Relaxed structures: R-3m LaCuO2(01-12) on I-42d CdSnP2(100)

3 cells of LaCuO2(01-12) on 1 of CdSnP2(100), with [01-1-1] along [010]; the film is strained by +0.6% and −2.4% in the plane and +1.2% along its normal. The learned potential PET-MAD placed the film on the substrate, for up to three pairs of terminations. DFT then relaxed up to 6 Å on each side of the interface, with the rest of the substrate held and the rest of the film rigid, and the same atoms of each slab alone.

The interface (16 Cd, 18 Cu, 18 La, 36 O, 32 P and 16 Sn atoms), relaxed in r2SCAN+rVV10:
136
Lattice="5.9115 0 0 0 11.5636 0 0 0 56" pbc="T T F"
P 3.879 8.161 7.21
P 2.323 9.686 7.288
Sn 3.438 0.091 8.67
Sn 0.063 8.886 8.679
Cd 3.311 6.327 8.889
Cd 5.4 2.183 9.083
P 1.642 1.321 10.078
P 4.406 4.334 10.107
P 1.308 7.211 10.136
P 4.55 10.14 10.345
Sn 2.901 2.884 11.605
Sn 5.895 5.75 11.642
Cd 2.915 8.645 11.617
Cd 0.101 0.061 11.714
P 4.387 1.445 13.117
P 1.478 4.336 13.07
P 4.48 7.227 13.117
P 1.478 10.118 13.163
Sn 2.956 0 14.594
Cd 0 2.891 14.594
Cd 2.956 5.782 14.594
Sn 0 8.673 14.594
P 4.434 10.118 16.026
P 1.524 1.445 16.072
P 4.434 4.336 16.119
P 1.431 7.227 16.072
Cd 0 0 17.55
Sn 2.956 2.891 17.55
Sn 0 5.782 17.55
Cd 2.956 8.673 17.55
P 4.387 1.445 19.028
P 1.478 4.336 18.982
P 4.48 7.227 19.028
P 1.478 10.118 19.075
Sn 2.956 0 20.506
Cd 0 2.891 20.506
Cd 2.956 5.782 20.506
Sn 0 8.673 20.506
P 4.434 10.118 21.937
P 1.524 1.445 21.984
P 4.434 4.336 22.03
P 1.431 7.227 21.984
Cd 0 0 23.462
Sn 2.956 2.891 23.462
Sn 0 5.782 23.462
Cd 2.956 8.673 23.462
P 4.387 1.445 24.939
P 1.478 4.336 24.893
P 4.48 7.227 24.939
P 1.478 10.118 24.986
Cd 5.88 2.948 26.434
Cd 2.827 5.905 26.387
Sn 3.011 11.491 26.374
Sn 0.036 8.623 26.472
P 1.674 1.459 27.75
P 4.371 4.515 27.764
P 4.361 10.003 27.958
P 1.331 7.146 28.061
Cd 5.745 0.282 28.891
Sn 2.969 3.036 29.22
Cd 2.741 8.61 29.541
Sn 5.482 5.912 29.575
P 5.112 2.137 30.441
P 0.763 3.686 30.622
O 2.877 9.026 31.661
O 2.841 5.281 32.188
O 2.745 1.231 32.351
Cu 1.229 9.039 32.459
Cu 1.079 5.088 32.61
La 4.096 7.07 32.736
La 4.106 11.036 32.704
La 3.848 3.26 32.907
Cu 1.087 1.274 32.964
O 5.552 9.048 33.309
O 5.375 5.166 33.468
O 5.317 1.332 33.572
O 3.954 7.157 35.103
O 3.907 10.857 35.051
O 3.892 3.283 35.268
Cu 2.325 7.136 35.846
La 5.326 9.034 35.797
Cu 2.277 10.92 35.794
La 5.181 1.302 35.897
Cu 2.247 3.247 35.941
La 5.276 5.187 35.853
O 0.592 3.228 36.579
O 0.685 7.109 36.556
O 0.656 10.965 36.553
O 5.04 1.327 38.299
O 5.04 5.181 38.299
O 5.04 9.036 38.299
Cu 3.388 1.312 38.988
La 0.43 3.241 38.991
Cu 3.388 5.167 38.988
La 0.43 7.096 38.991
Cu 3.388 9.021 38.988
La 0.43 10.95 38.991
O 1.738 1.301 39.682
O 1.738 5.156 39.682
O 1.738 9.01 39.682
O 0.313 3.254 41.425
O 0.313 7.109 41.425
O 0.313 10.963 41.425
La 1.614 1.314 42.117
Cu 4.572 3.239 42.114
La 1.614 5.168 42.117
Cu 4.572 7.094 42.114
La 1.614 9.023 42.117
Cu 4.572 10.948 42.114
O 2.923 3.228 42.808
O 2.923 7.083 42.808
O 2.923 10.937 42.808
O 1.469 1.308 44.533
O 1.469 5.162 44.533
O 1.469 9.017 44.533
Cu 5.738 1.312 45.247
La 2.763 3.236 45.237
Cu 5.738 5.167 45.247
La 2.763 7.091 45.237
Cu 5.738 9.021 45.247
La 2.763 10.946 45.237
O 4.09 1.31 45.959
O 4.09 5.165 45.959
O 4.09 9.019 45.959
O 2.592 3.237 47.612
O 2.592 7.091 47.612
O 2.592 10.946 47.612
Cu 0.896 3.241 48.176
Cu 0.896 7.096 48.176
Cu 0.896 10.95 48.176
La 3.986 1.311 48.298
La 3.986 5.165 48.298
La 3.986 9.02 48.298
O 5.156 3.233 48.837
O 5.156 7.088 48.837
O 5.156 10.943 48.837

The strained slab of R-3m LaCuO2(01-12) alone (18 Cu, 18 La and 36 O atoms), relaxed in r2SCAN+rVV10:
72
Lattice="5.9115 0 0 0 11.5636 0 0 0 30.24" pbc="T T F"
O 2.891 1.289 6.789
O 2.892 5.145 6.789
O 2.892 8.998 6.79
Cu 1.239 1.29 7.445
La 4.052 3.218 7.368
Cu 1.24 5.145 7.445
La 4.056 7.072 7.367
Cu 1.241 8.999 7.447
La 4.055 10.927 7.367
O 5.465 1.29 8.026
O 5.466 5.144 8.026
O 5.466 8.999 8.027
O 3.94 3.217 9.707
O 3.939 7.071 9.706
O 3.939 10.927 9.706
La 5.277 1.289 10.427
Cu 2.295 3.217 10.408
La 5.278 5.144 10.426
Cu 2.294 7.071 10.406
La 5.274 8.998 10.427
Cu 2.294 10.926 10.406
O 0.664 3.216 11.129
O 0.663 7.072 11.128
O 0.663 10.925 11.128
O 5.102 1.295 12.866
O 5.102 5.149 12.866
O 5.102 9.004 12.866
Cu 3.45 1.28 13.555
La 0.492 3.209 13.558
Cu 3.45 5.134 13.555
La 0.492 7.063 13.558
Cu 3.45 8.989 13.555
La 0.492 10.918 13.558
O 1.801 1.269 14.248
O 1.801 5.123 14.248
O 1.801 8.978 14.248
O 0.375 3.222 15.992
O 0.375 7.076 15.992
O 0.375 10.931 15.992
La 1.676 1.281 16.683
Cu 4.634 3.207 16.68
La 1.676 5.136 16.683
Cu 4.634 7.061 16.68
La 1.676 8.991 16.683
Cu 4.634 10.916 16.68
O 2.985 3.196 17.374
O 2.985 7.05 17.374
O 2.985 10.905 17.374
O 1.531 1.275 19.1
O 1.531 5.13 19.1
O 1.531 8.984 19.1
Cu 5.8 1.28 19.814
La 2.825 3.204 19.804
Cu 5.8 5.134 19.814
La 2.825 7.059 19.804
Cu 5.8 8.989 19.814
La 2.825 10.913 19.804
O 4.153 1.278 20.525
O 4.153 5.132 20.525
O 4.153 8.987 20.525
O 2.655 3.204 22.178
O 2.655 7.059 22.178
O 2.655 10.914 22.178
Cu 0.958 3.209 22.743
Cu 0.958 7.064 22.743
Cu 0.958 10.918 22.743
La 4.049 1.278 22.865
La 4.049 5.133 22.865
La 4.049 8.988 22.865
O 5.218 3.201 23.404
O 5.218 7.056 23.404
O 5.218 10.91 23.404
